Relaxed structures from a DFT study of interstitial O in a stack of amorphous HfO2 between TiN(001) electrodes with 5.2 more O per nm²

They can include metastable forms and reference structures, such as a clean host or a free molecule. Learned potentials proposed many of the starting structures, and made any amorphous part.

A periodic cell (Hf53N65O119Ti65), relaxed in r2SCAN:
302
Lattice="10.79 0 0 0 10.79 0 0.7237 -0.3621 28.615" pbc="T T T"
Ti 10.008 3.136 0.008
Ti 2.445 8.178 0.018
N 2.072 10.234 0.041
Ti 4.296 10.673 0.026
N 3.844 1.911 0.108
N 9.632 5.208 0.088
N 2.964 6.048 0.114
N 7.154 6.876 0.139
N 8.806 9.354 0.141
N 6.302 0.253 0.194
N 10.371 1.082 0.225
N 7.925 2.724 0.201
N 1.307 3.546 0.19
N 5.491 4.394 0.162
N 0.475 7.725 0.168
N 4.72 8.572 0.186
Ti 6.343 0.278 2.224
N 8.368 0.658 2.225
Ti 10.393 1.038 2.231
N 1.725 1.491 2.178
Ti 3.858 1.923 2.218
N 5.89 2.32 2.235
Ti 7.919 2.724 2.221
N 10.024 3.152 2.196
Ti 1.334 3.549 2.245
N 3.401 3.981 2.178
Ti 5.481 4.371 2.221
N 7.556 4.81 2.196
Ti 9.622 5.24 2.244
N 0.903 5.642 2.191
Ti 2.972 6.047 2.218
N 5.064 6.476 2.191
Ti 7.168 6.886 2.24
N 9.207 7.301 2.202
Ti 0.448 7.75 2.218
N 2.559 8.149 2.167
Ti 4.668 8.561 2.204
N 6.736 8.968 2.201
Ti 8.82 9.381 2.214
Ti 2.086 10.227 2.206
N 4.221 10.63 2.178
N 0.065 9.8 2.251
Ti 1.732 1.494 4.31
N 3.814 1.911 4.332
N 7.961 2.737 4.348
Ti 10.033 3.148 4.319
N 1.324 3.572 4.346
Ti 3.406 3.976 4.314
N 5.476 4.394 4.329
Ti 7.555 4.807 4.335
N 9.626 5.234 4.329
Ti 0.907 5.646 4.32
N 2.985 6.06 4.311
Ti 5.059 6.477 4.332
N 7.139 6.894 4.321
N 0.493 7.728 4.336
Ti 2.575 8.15 4.325
N 4.644 8.559 4.321
Ti 6.715 8.979 4.339
N 8.793 9.388 4.346
N 2.151 10.219 4.32
Ti 4.223 10.634 4.297
N 6.304 0.254 4.355
Ti 8.376 0.67 4.37
N 10.448 1.083 4.354
Ti 5.893 2.316 4.357
Ti 9.213 7.316 4.357
Ti 10.863 9.812 4.378
Ti 1.339 3.559 6.443
Ti 5.48 4.354 6.43
Ti 9.646 5.218 6.435
Ti 2.968 6.03 6.41
N 5.064 6.472 6.442
Ti 7.158 6.903 6.409
Ti 0.497 7.742 6.445
Ti 4.65 8.598 6.422
Ti 2.187 10.257 6.448
N 4.232 10.637 6.44
Ti 6.276 0.261 6.489
N 8.379 0.675 6.501
Ti 10.47 1.111 6.465
N 1.743 1.51 6.472
Ti 3.804 1.91 6.473
N 5.891 2.317 6.49
Ti 7.98 2.729 6.467
N 10.047 3.161 6.465
N 3.405 3.979 6.46
N 7.558 4.817 6.467
N 0.913 5.649 6.468
N 9.219 7.326 6.493
N 2.575 8.149 6.465
N 6.711 8.979 6.491
Ti 8.764 9.415 6.464
N 10.876 9.816 6.505
N 2.973 6.033 8.448
N 10.497 1.109 8.53
N 3.791 1.928 8.509
N 7.963 2.761 8.506
N 5.519 4.368 8.494
N 9.616 5.253 8.474
Ti 5.078 6.431 8.544
N 7.152 6.899 8.457
N 0.523 7.766 8.543
N 4.63 8.553 8.521
N 2.183 10.251 8.507
N 6.291 0.251 8.582
N 1.349 3.579 8.56
Ti 2.63 8.143 8.637
N 8.767 9.402 8.56
Ti 7.607 4.846 8.71
Ti 0.932 5.638 8.736
Ti 9.181 7.366 8.684
Ti 10.919 9.853 8.688
Ti 8.391 0.677 8.848
Ti 5.914 2.331 8.824
Ti 6.641 8.938 8.806
Ti 1.724 1.534 8.91
Ti 10.035 3.172 8.898
Ti 3.394 3.977 8.889
Ti 4.197 -0.061 9.057
O 5.019 6.135 10.339
O 0.663 5.798 10.496
O 2.663 7.993 10.491
O 0.272 9.813 10.53
O 8.581 0.895 10.557
O 5.709 2.459 10.582
O 9.919 3.433 10.595
O 7.637 4.954 10.569
O 9.343 7.407 10.562
O 6.422 8.574 10.604
O 4.102 0.273 10.734
O 1.758 1.488 10.748
O 3.639 3.833 10.654
Hf 0.672 7.858 11.306
Hf 5.79 4.415 11.378
Hf 4.412 7.607 11.629
Hf 9.627 5.257 11.655
Hf 7.99 8.532 11.952
Hf 3.645 2.097 12.083
Hf 0.909 0.196 12.164
O 7.388 10.49 12.402
Hf 8.367 1.499 12.492
O 7.183 3.095 12.553
O 5.6 6.176 12.662
O 10.932 6.559 12.721
O 9.82 8.954 12.677
O 1.63 9.124 12.661
O 8.354 6.564 12.824
O 3.008 6.797 12.823
O 10.325 1.346 13
O 4.755 3.733 13.027
O 4.543 9.04 12.974
O 2.472 0.873 13.216
O 2.323 3.455 13.158
O 9.959 4.121 13.182
O 4.918 1.258 13.615
O 7.016 8.389 13.707
Hf 3.302 5.19 13.98
Hf 6.097 10.226 14.017
Hf 9.839 7.517 14.178
Hf 0.594 3.384 14.334
Hf 2.84 8.651 14.281
O 7.476 1.235 14.439
Hf 6.711 6.385 14.372
Hf 6.214 2.948 14.513
O 7.444 4.547 14.695
O 1.546 5.022 15.046
O 0.862 7.837 15.015
O 4.972 5.221 15.147
O 4.38 9.937 15.216
Hf 3.275 1.02 15.273
O 1.878 10.177 15.251
O 3.247 6.97 15.415
O 8.587 6.575 15.516
O 9.321 8.973 15.498
O 1.664 2.171 15.719
O 10.119 0.782 15.924
O 4.701 2.488 15.942
O 6.869 10.017 15.945
O 10.094 3.46 15.979
O 6.219 7.441 16.091
Hf 11.03 9.694 16.332
Hf 8.194 0.842 16.512
O 7.334 2.782 16.455
Hf 8.532 4.697 16.523
Hf 1.44 6.581 16.671
Hf 4.695 6.376 16.996
Hf 7.949 8.246 17.013
O 3.518 0.388 17.227
Hf 5.086 9.805 17.243
Hf 11.123 2.139 17.337
O 10.564 5.64 17.264
O 6.3 4.92 17.425
O 4.041 8.219 17.51
O 0.823 8.222 17.564
O 6.443 0.852 17.821
Hf 5.609 2.866 17.797
O 2.886 5.722 17.83
O 9.038 9.886 17.768
O 0.78 0.163 17.947
O 9.296 1.7 18.146
O 8.27 6.614 18.132
O 8.541 4.282 18.468
O 6.581 8.956 18.458
O 1.856 2.259 18.738
Hf 2.712 0.411 19.116
O 4.771 4.217 19.2
Hf 9.983 5.862 19.177
O 5.103 6.559 19.175
O 4.578 1.738 19.268
O 10.729 3.787 19.443
O 4.57 10.075 19.437
Hf 6.802 5.267 19.507
Hf 10.122 10.342 19.455
O 6.84 2.865 19.63
Hf 6.374 0.461 19.826
O 1.174 6.318 19.839
O 9.85 8.075 19.789
Hf 8.893 2.774 19.897
Hf 3.194 5.803 19.936
O 1.378 9.812 20.015
Hf 5.341 8.283 20.212
O 8.37 0.629 20.309
O 10.636 1.34 20.471
O 7.233 7.141 20.469
Hf 1.24 2.84 20.704
O 8.68 4.951 20.697
O 3.226 7.85 20.651
O 2.898 3.964 20.786
Hf 4.71 2.957 20.916
Hf 0.99 8.086 20.919
O 2.692 1.295 21.005
O 6.652 9.606 21.195
O 5.831 4.669 21.459
O 10.036 9.704 21.531
O 5.836 1.312 21.568
Hf 8.597 8.061 21.586
O 10.19 6.865 21.906
O 9.001 2.771 22.01
O 0.595 4.267 22.122
O 2.995 5.991 22.195
O 5.343 7.451 22.154
Hf 9.663 0.868 22.332
O 4.093 10.004 22.506
Hf 9.518 4.936 22.594
O 0.804 1.509 22.933
O 3.934 2.492 22.911
O 1.504 8.369 22.912
Hf 6.097 -0.163 22.954
Hf 2.838 0.742 22.977
O 7.956 6.394 23.035
Hf 3.576 7.846 23.048
Hf 6.116 5.743 23.125
O 8.161 10.446 23.102
Hf 1.937 4.952 23.519
O 6.513 1.437 24.219
O 10.9 5.865 24.233
O 6.422 4.028 24.295
O 9.226 3.993 24.41
O 3.706 4.489 24.444
O 1.628 -0.141 24.527
O 9.434 1.223 24.539
O 4.991 6.762 24.547
O 9.655 8.753 24.514
O 6.542 9.32 24.533
O 2.425 6.693 24.654
Hf 11.379 7.862 24.696
O 3.901 8.978 24.749
Hf 4.772 2.766 24.839
O 1.128 3.45 24.812
O 3.809 0.986 24.891
Hf 11.383 1.554 25.153
Hf 7.828 2.69 25.158
Hf 8.401 10.096 25.168
Hf 10.447 4.677 25.94
Hf 5.534 8.278 25.932
Hf 2.982 10.152 26.022
Hf 3.685 5.738 26.069
O 1.253 8.899 26.389
O 6.177 2.548 26.493
O 10.132 6.7 26.618
O 10.083 -0.307 26.734
O 7.996 0.987 26.693
O 4.035 3.74 26.73
O 8.427 4.233 26.727
O 7.5 8.748 26.739
O 2 1.076 26.799
O 10.581 2.711 26.78
O 1.671 5.258 26.759
O 5.678 6.251 26.804
O 4.947 10.119 26.816
O 3.584 7.741 26.861
Ti 11.318 9.552 28.01
Ti 6.66 1.928 28.105
Ti 9.044 0.386 28.202
Ti 9.968 6.886 28.384
Ti 4.14 3.571 28.525
Ti 8.24 4.43 28.501
Ti 7.496 8.591 28.55
Ti 2.369 1.155 28.593
Ti 1.643 5.236 28.579
Ti 5.838 6.106 28.59

A periodic cell (Hf53N65O119Ti65), relaxed in r2SCAN:
302
Lattice="10.79 0 0 0 10.79 0 0.7237 -0.3621 28.615" pbc="T T T"
Ti 10.014 3.136 0.021
Ti 2.442 8.179 0.022
N 2.073 10.232 0.042
Ti 4.295 10.674 0.02
N 3.846 1.91 0.11
N 9.631 5.207 0.086
N 2.963 6.055 0.109
N 7.155 6.879 0.135
N 8.813 9.365 0.122
N 6.303 0.255 0.195
N 10.378 1.089 0.233
N 7.925 2.724 0.208
N 1.308 3.544 0.194
N 5.493 4.394 0.163
N 0.479 7.717 0.167
N 4.723 8.574 0.185
Ti 6.346 0.274 2.222
N 8.372 0.655 2.224
Ti 10.399 1.033 2.233
N 1.73 1.487 2.182
Ti 3.862 1.917 2.219
N 5.893 2.317 2.235
Ti 7.922 2.718 2.225
N 10.027 3.149 2.199
Ti 1.338 3.546 2.247
N 3.405 3.978 2.178
Ti 5.485 4.369 2.221
N 7.559 4.807 2.194
Ti 9.624 5.238 2.244
N 0.906 5.638 2.191
Ti 2.974 6.047 2.217
N 5.067 6.475 2.188
Ti 7.171 6.887 2.235
N 9.21 7.299 2.196
Ti 0.449 7.746 2.215
N 2.562 8.146 2.166
Ti 4.673 8.56 2.2
N 6.741 8.966 2.196
Ti 8.825 9.381 2.209
Ti 2.09 10.223 2.207
N 4.224 10.627 2.177
N 0.069 9.796 2.252
Ti 1.738 1.486 4.312
N 3.819 1.904 4.331
N 7.966 2.73 4.348
Ti 10.038 3.141 4.318
N 1.329 3.564 4.345
Ti 3.41 3.97 4.311
N 5.48 4.387 4.327
Ti 7.559 4.8 4.332
N 9.63 5.226 4.327
Ti 0.911 5.639 4.318
N 2.989 6.053 4.309
Ti 5.064 6.471 4.329
N 7.144 6.888 4.316
N 0.498 7.721 4.334
Ti 2.58 8.143 4.321
N 4.649 8.551 4.318
Ti 6.72 8.971 4.334
N 8.798 9.381 4.34
N 2.155 10.211 4.319
Ti 4.228 10.626 4.296
N 6.309 0.246 4.352
Ti 8.381 0.662 4.368
N 10.453 1.075 4.354
Ti 5.897 2.309 4.355
Ti 9.217 7.309 4.353
Ti 10.868 9.804 4.375
Ti 1.346 3.55 6.441
Ti 5.485 4.344 6.428
Ti 9.652 5.206 6.431
Ti 2.973 6.021 6.407
N 5.07 6.461 6.439
Ti 7.162 6.893 6.404
Ti 0.504 7.73 6.442
Ti 4.654 8.584 6.418
Ti 2.192 10.242 6.445
N 4.237 10.625 6.441
Ti 6.283 0.248 6.482
N 8.385 0.663 6.498
Ti 10.476 1.1 6.463
N 1.75 1.498 6.473
Ti 3.811 1.9 6.47
N 5.897 2.306 6.488
Ti 7.984 2.716 6.463
N 10.054 3.149 6.462
N 3.411 3.968 6.457
N 7.564 4.805 6.464
N 0.918 5.638 6.465
N 9.225 7.314 6.487
N 2.58 8.136 6.463
N 6.717 8.966 6.485
Ti 8.771 9.402 6.458
N 10.882 9.803 6.502
N 2.981 6.019 8.446
N 10.507 1.094 8.524
N 3.799 1.914 8.504
N 7.968 2.743 8.503
N 5.528 4.353 8.493
N 9.622 5.236 8.468
Ti 5.085 6.422 8.539
N 7.159 6.884 8.45
N 0.527 7.751 8.538
N 4.634 8.538 8.514
N 2.188 10.23 8.502
N 6.3 0.235 8.574
N 1.358 3.565 8.557
Ti 2.634 8.121 8.646
N 8.773 9.383 8.55
Ti 7.613 4.828 8.698
Ti 0.936 5.62 8.734
Ti 9.187 7.349 8.674
Ti 10.927 9.838 8.686
Ti 8.396 0.655 8.831
Ti 5.918 2.311 8.82
Ti 6.649 8.92 8.806
Ti 1.74 1.521 8.893
Ti 10.043 3.153 8.889
Ti 3.405 3.967 8.889
Ti 4.207 -0.093 9.023
O 5.037 6.123 10.337
O 8.6 0.845 10.542
O 0.665 5.779 10.492
O 2.662 7.948 10.499
O 0.281 9.798 10.527
O 5.698 2.429 10.582
O 9.934 3.406 10.585
O 3.67 3.835 10.648
O 7.645 4.931 10.56
O 9.339 7.374 10.551
O 6.419 8.544 10.594
O 4.12 0.219 10.706
O 1.806 1.463 10.731
Hf 0.657 7.839 11.311
Hf 5.802 4.407 11.361
Hf 9.632 5.227 11.649
Hf 4.402 7.564 11.65
Hf 7.976 8.458 11.947
Hf 3.728 2.022 12.032
Hf 0.974 0.171 12.145
O 7.417 10.411 12.397
Hf 8.423 1.407 12.48
O 7.265 3.004 12.505
O 5.592 6.127 12.671
O 10.935 6.532 12.72
O 9.808 8.899 12.66
O 1.636 9.092 12.656
O 8.358 6.513 12.825
O 3.022 6.765 12.885
O 10.398 1.328 12.988
O 4.82 3.661 13.012
O 4.541 9.006 12.972
O 2.383 3.417 13.115
O 2.533 0.828 13.205
O 10.003 4.1 13.169
O 4.999 1.14 13.473
O 7 8.322 13.715
Hf 3.35 5.111 13.972
Hf 6.109 10.17 14.005
Hf 9.809 7.474 14.164
Hf 0.65 3.317 14.258
Hf 2.847 8.589 14.295
O 7.537 1.152 14.423
Hf 6.299 2.859 14.428
Hf 6.664 6.351 14.444
O 7.451 4.515 14.66
O 1.602 4.963 15.021
O 0.847 7.827 14.979
O 4.99 5.193 15.142
O 4.395 9.836 15.245
Hf 3.315 0.941 15.256
O 1.893 10.112 15.277
O 8.565 6.539 15.539
O 3.261 6.996 15.545
O 9.292 8.943 15.467
O 1.715 2.114 15.664
O 4.865 2.231 15.785
O 10.121 0.741 15.899
O 10.137 3.382 15.897
O 6.872 9.973 15.952
O 6.181 7.378 16.184
Hf 10.997 9.648 16.324
O 7.396 2.766 16.408
Hf 8.189 0.807 16.512
Hf 8.595 4.615 16.457
Hf 1.402 6.555 16.588
Hf 7.935 8.237 16.991
Hf 4.627 6.096 17.133
O 3.54 0.337 17.238
Hf 11.161 2.089 17.248
O 10.55 5.555 17.161
Hf 5.112 9.753 17.266
O 6.458 4.971 17.511
O 4.109 4.16 17.559
O 0.595 8.108 17.557
Hf 5.587 2.943 17.67
O 9.054 9.904 17.738
O 6.452 0.824 17.812
O 0.799 0.133 17.905
O 4.319 8.105 17.949
O 2.655 6.103 18.043
O 9.347 1.695 18.156
O 8.327 6.708 18.221
O 8.647 4.32 18.431
O 6.663 9.031 18.512
O 1.842 2.239 18.694
Hf 2.726 0.437 19.118
Hf 10.066 5.946 19.074
O 4.645 1.912 19.287
O 10.787 3.881 19.427
O 5.032 6.199 19.39
Hf 10.108 10.462 19.423
Hf 7.021 5.381 19.503
O 4.575 10.154 19.466
O 6.78 3.153 19.62
Hf 6.357 0.455 19.798
Hf 8.929 2.856 19.867
O 9.768 8.209 19.892
O 1.364 9.904 20.004
Hf 3.003 6.008 20.063
O 1.008 6.46 20.091
Hf 5.324 8.222 20.054
O 8.355 0.712 20.299
O 10.636 1.475 20.481
O 3.073 4.024 20.511
O 7.203 7.216 20.476
Hf 1.322 2.937 20.609
O 8.827 5.125 20.658
O 3.177 7.955 20.758
O 2.698 1.36 21.007
Hf 4.787 2.955 21.034
Hf 0.856 8.277 21.046
O 6.585 9.604 21.166
O 5.821 4.662 21.44
O 10.098 9.85 21.541
O 5.908 1.334 21.575
Hf 8.53 8.237 21.608
O 8.969 2.89 21.973
O 0.661 4.303 22.104
O 5.31 7.45 22.12
O 2.986 5.966 22.246
O 10.125 7.129 22.175
Hf 9.631 0.965 22.323
O 4.064 10.074 22.525
Hf 9.543 5.045 22.616
Hf 6.065 -0.187 22.936
O 3.944 2.523 22.906
Hf 2.801 0.776 22.991
O 0.755 1.495 22.984
O 7.9 6.348 23.031
Hf 3.568 7.861 23.038
O 1.52 8.461 22.979
O 8.168 10.376 23.03
Hf 6.062 5.75 23.098
Hf 1.917 4.946 23.589
O 6.544 1.368 24.24
O 6.384 3.993 24.27
O 10.89 5.845 24.254
O 9.206 4.027 24.399
O 1.628 -0.129 24.549
O 9.374 1.252 24.514
O 3.686 4.48 24.481
O 4.97 6.762 24.549
O 6.541 9.293 24.499
O 9.639 8.819 24.614
O 2.4 6.709 24.677
Hf 11.325 7.86 24.677
O 3.921 8.996 24.737
O 1.097 3.425 24.831
O 3.789 1.01 24.886
Hf 4.76 2.774 24.891
Hf 7.807 2.717 25.14
Hf 11.338 1.518 25.176
Hf 8.344 10.152 25.152
Hf 5.533 8.281 25.921
Hf 10.424 4.658 25.96
Hf 2.977 10.138 26.018
Hf 3.675 5.758 26.087
O 1.236 8.896 26.38
O 6.168 2.55 26.49
O 10.118 6.688 26.618
O 10.108 -0.231 26.722
O 7.987 1 26.704
O 4.035 3.751 26.748
O 8.413 4.22 26.73
O 7.484 8.78 26.734
O 2.002 1.067 26.809
O 10.565 2.703 26.797
O 1.663 5.248 26.759
O 5.676 6.261 26.803
O 4.949 10.129 26.81
O 3.581 7.766 26.858
Ti 11.315 9.57 27.987
Ti 6.665 1.924 28.106
Ti 9.05 0.4 28.202
Ti 9.968 6.887 28.381
Ti 4.143 3.571 28.541
Ti 8.238 4.427 28.509
Ti 7.497 8.602 28.54
Ti 2.374 1.154 28.593
Ti 1.642 5.235 28.578
Ti 5.843 6.112 28.588

A periodic cell (Hf53N65O119Ti65), relaxed in r2SCAN:
302
Lattice="10.79 0 0 0 10.79 0 0.7237 -0.3621 28.615" pbc="T T T"
Ti 10.062 3.131 0.023
Ti 2.464 8.169 0.049
N 2.078 10.212 0.039
Ti 4.321 10.676 0.022
N 3.879 1.914 0.122
N 9.671 5.208 0.093
N 2.987 6.066 0.119
N 7.186 6.878 0.126
N 8.837 9.358 0.109
N 6.326 0.254 0.2
N 10.438 1.09 0.22
N 7.968 2.726 0.218
N 1.345 3.538 0.191
N 5.526 4.408 0.18
N 0.503 7.704 0.156
N 4.741 8.579 0.168
Ti 6.372 0.265 2.227
N 8.403 0.648 2.21
Ti 10.435 1.026 2.227
N 1.76 1.479 2.183
Ti 3.885 1.911 2.221
N 5.922 2.312 2.217
Ti 7.959 2.715 2.229
N 10.059 3.143 2.197
Ti 1.364 3.535 2.247
N 3.432 3.975 2.175
Ti 5.515 4.373 2.222
N 7.588 4.804 2.194
Ti 9.652 5.236 2.243
N 0.933 5.632 2.192
Ti 3 6.045 2.22
N 5.094 6.474 2.188
Ti 7.198 6.883 2.233
N 9.235 7.293 2.196
Ti 0.47 7.74 2.218
N 2.584 8.14 2.165
Ti 4.701 8.555 2.2
N 6.766 8.96 2.19
Ti 8.853 9.372 2.207
Ti 2.108 10.213 2.205
N 4.247 10.621 2.175
N 0.092 9.787 2.253
N 10.478 1.065 4.35
Ti 1.766 1.474 4.311
N 3.843 1.894 4.332
Ti 5.92 2.299 4.349
N 7.99 2.72 4.347
Ti 10.064 3.131 4.318
N 1.354 3.553 4.345
Ti 3.434 3.961 4.308
N 5.504 4.379 4.329
Ti 7.582 4.791 4.331
N 9.653 5.216 4.327
Ti 0.935 5.629 4.318
N 3.013 6.043 4.314
Ti 5.086 6.463 4.326
N 7.166 6.878 4.316
N 0.52 7.71 4.334
Ti 2.603 8.132 4.312
N 4.671 8.541 4.319
Ti 6.743 8.961 4.328
N 8.821 9.371 4.336
N 2.179 10.201 4.321
Ti 4.251 10.617 4.294
N 6.333 0.237 4.351
Ti 8.405 0.651 4.362
Ti 9.239 7.299 4.354
Ti 10.891 9.792 4.376
Ti 1.371 3.533 6.443
Ti 5.503 4.332 6.432
Ti 9.667 5.192 6.431
Ti 2.999 6.012 6.413
N 5.088 6.448 6.447
Ti 7.173 6.877 6.405
Ti 0.53 7.713 6.443
Ti 4.671 8.569 6.423
N 4.258 10.611 6.439
Ti 6.304 0.234 6.481
N 8.405 0.649 6.491
Ti 10.498 1.084 6.459
N 1.771 1.481 6.468
Ti 3.832 1.885 6.473
N 5.916 2.292 6.482
Ti 8 2.699 6.46
N 10.074 3.135 6.46
N 3.432 3.954 6.454
N 7.581 4.79 6.463
N 0.938 5.623 6.464
N 9.242 7.3 6.485
N 2.6 8.122 6.466
N 6.737 8.953 6.476
Ti 8.79 9.391 6.454
N 10.903 9.787 6.502
Ti 2.215 10.225 6.451
N 2.993 6.002 8.445
N 10.522 1.069 8.523
N 3.814 1.892 8.507
N 7.982 2.722 8.502
N 5.541 4.333 8.488
N 9.632 5.225 8.464
N 7.173 6.859 8.45
N 0.544 7.727 8.534
N 4.649 8.52 8.511
N 8.796 9.37 8.54
N 2.208 10.209 8.509
N 6.319 0.222 8.572
N 1.382 3.544 8.551
Ti 5.101 6.409 8.573
Ti 7.618 4.804 8.709
Ti 0.955 5.603 8.724
Ti 9.197 7.324 8.663
Ti 2.655 8.099 8.685
Ti 10.937 9.811 8.67
Ti 8.417 0.642 8.848
Ti 5.935 2.291 8.832
Ti 6.677 8.91 8.811
Ti 1.749 1.489 8.921
Ti 10.064 3.134 8.858
Ti 3.421 3.94 8.901
Ti 4.226 -0.113 9.037
O 4.996 6.07 10.35
O 9.973 3.401 10.541
O 0.672 5.752 10.484
O 9.336 7.355 10.548
O 2.658 7.885 10.527
O 0.295 9.744 10.521
O 8.609 0.826 10.563
O 5.712 2.402 10.585
O 7.651 4.886 10.572
O 6.492 8.543 10.559
O 4.132 0.211 10.716
O 3.655 3.764 10.659
O 1.766 1.404 10.75
Hf 0.641 7.783 11.299
Hf 5.803 4.37 11.427
Hf 9.612 5.22 11.602
Hf 4.328 7.382 11.794
Hf 3.709 1.993 12.045
Hf 7.969 8.424 11.973
Hf 0.913 0.07 12.156
O 7.343 10.376 12.378
Hf 8.365 1.353 12.51
O 7.196 2.934 12.564
O 5.771 6.128 12.612
O 10.911 6.505 12.713
O 9.796 8.905 12.673
O 1.611 8.982 12.708
O 8.385 6.501 12.844
O 10.377 1.293 12.999
O 3.072 6.505 12.983
O 4.79 3.681 13.056
O 9.861 4.01 13.071
O 4.508 8.884 13.055
O 2.521 0.67 13.154
O 2.387 3.249 13.177
O 4.936 1.143 13.557
O 7.035 8.31 13.78
Hf 6.094 10.113 14.035
Hf 0.533 3.212 14.097
Hf 9.802 7.43 14.195
Hf 3.278 4.904 14.27
O 7.464 1.044 14.429
Hf 2.791 8.572 14.372
Hf 6.287 2.825 14.527
Hf 6.72 6.311 14.454
O 7.466 4.469 14.656
O 1.23 4.979 14.777
Hf 3.275 0.902 15.129
O 5.07 5.301 15.136
O 0.809 7.761 15.115
O 4.374 9.907 15.262
O 1.859 10.049 15.404
O 3.15 6.932 15.502
O 9.25 8.885 15.504
O 1.663 2.062 15.552
O 8.63 6.428 15.576
O 4.588 2.488 15.719
O 10.095 3.173 15.755
O 10.098 0.566 15.948
O 6.839 9.932 15.999
O 7.442 2.679 16.295
O 6.232 7.234 16.263
Hf 8.666 4.412 16.385
O 3.022 4.584 16.485
Hf 1.34 6.231 16.527
Hf 10.928 9.457 16.454
Hf 8.131 0.786 16.569
Hf 11.138 1.963 17.11
Hf 4.479 6.36 17.067
Hf 7.896 8.189 17.078
O 3.619 0.676 17.219
O 10.505 5.245 17.204
Hf 5.141 9.931 17.32
Hf 3.961 3.121 17.564
O 10.988 7.713 17.621
O 4.084 8.348 17.572
O 9.063 9.834 17.845
O 0.82 0.093 17.913
O 6.605 0.709 17.981
O 5.334 4.574 17.967
O 2.589 6.339 18.108
O 9.367 1.703 18.166
O 8.237 4.259 18.343
O 8.175 6.652 18.312
O 1.978 2.352 18.429
O 6.525 8.844 18.474
Hf 10.056 6.103 19.036
Hf 2.667 0.372 19.079
O 4.58 2.123 19.283
O 5.003 6.566 19.348
O 10.719 4 19.442
O 4.557 10.309 19.418
Hf 10.058 -0.205 19.47
Hf 6.865 5.412 19.553
Hf 6.3 0.908 19.915
Hf 8.903 2.958 19.864
O 3.071 4.183 19.993
O 1.276 9.886 19.967
O 6.803 3.053 20.079
Hf 2.999 6.244 20.057
O 9.698 8.147 20.053
O 0.966 6.551 20.194
Hf 5.377 8.449 20.216
O 8.343 0.873 20.4
O 10.666 1.599 20.444
Hf 1.354 3.073 20.544
O 8.779 5.214 20.626
O 7.173 7.326 20.602
O 2.542 1.324 20.815
O 3.18 8.126 20.816
Hf 4.642 3.218 20.991
Hf 0.787 8.352 21.122
O 6.484 9.934 21.196
O 5.694 4.904 21.398
O 10.06 9.944 21.526
Hf 8.498 8.305 21.746
O 5.377 1.528 21.804
O 9.018 2.995 22.006
O 0.645 4.346 22.016
O 3.049 5.997 22.185
O 5.353 7.621 22.226
Hf 9.578 1.029 22.343
O 3.028 3.093 22.419
O 10.164 7.309 22.457
O 3.944 10.083 22.465
Hf 9.542 4.987 22.613
Hf 2.775 0.908 22.832
O 0.698 1.415 23.004
O 1.528 8.572 23.024
O 8.128 10.389 23.025
Hf 5.881 -0.053 23.06
Hf 6.06 5.834 23.147
O 7.923 6.353 23.067
Hf 3.541 7.936 23.052
Hf 2.072 4.757 23.442
O 10.963 5.699 24.189
O 4.163 1.286 24.271
O 6.749 1.386 24.311
O 6.492 4.016 24.257
O 9.287 3.983 24.409
O 3.897 4.515 24.429
O 1.895 0.024 24.547
O 9.424 1.253 24.538
Hf 11.187 7.718 24.48
O 6.515 9.369 24.529
O 2.407 6.671 24.61
O 4.995 6.831 24.58
O 9.62 8.867 24.664
O 3.995 9.082 24.717
O 1.225 3.371 24.835
Hf 4.966 2.902 25.042
Hf 8.318 10.212 25.136
Hf 11.415 1.497 25.17
Hf 7.95 2.707 25.227
Hf 10.531 4.639 25.945
Hf 3.657 5.803 26.042
Hf 5.556 8.321 25.957
Hf 2.912 9.958 26.075
O 1.183 8.874 26.32
O 6.269 2.607 26.567
O 10.147 6.653 26.573
O 10.167 -0.193 26.737
O 8.032 1.005 26.744
O 8.499 4.246 26.743
O 7.494 8.796 26.738
O 2.201 1.056 26.765
O 10.624 2.69 26.792
O 4.058 3.791 26.757
O 1.702 5.245 26.761
O 5.668 6.269 26.805
O 3.568 7.812 26.83
O 4.907 10.176 26.807
Ti 11.319 9.548 27.959
Ti 9.098 0.395 28.222
Ti 6.72 1.918 28.201
Ti 9.998 6.872 28.34
Ti 8.279 4.439 28.516
Ti 7.523 8.602 28.541
Ti 2.426 1.142 28.576
Ti 4.173 3.576 28.564
Ti 1.674 5.239 28.591
Ti 5.862 6.112 28.581
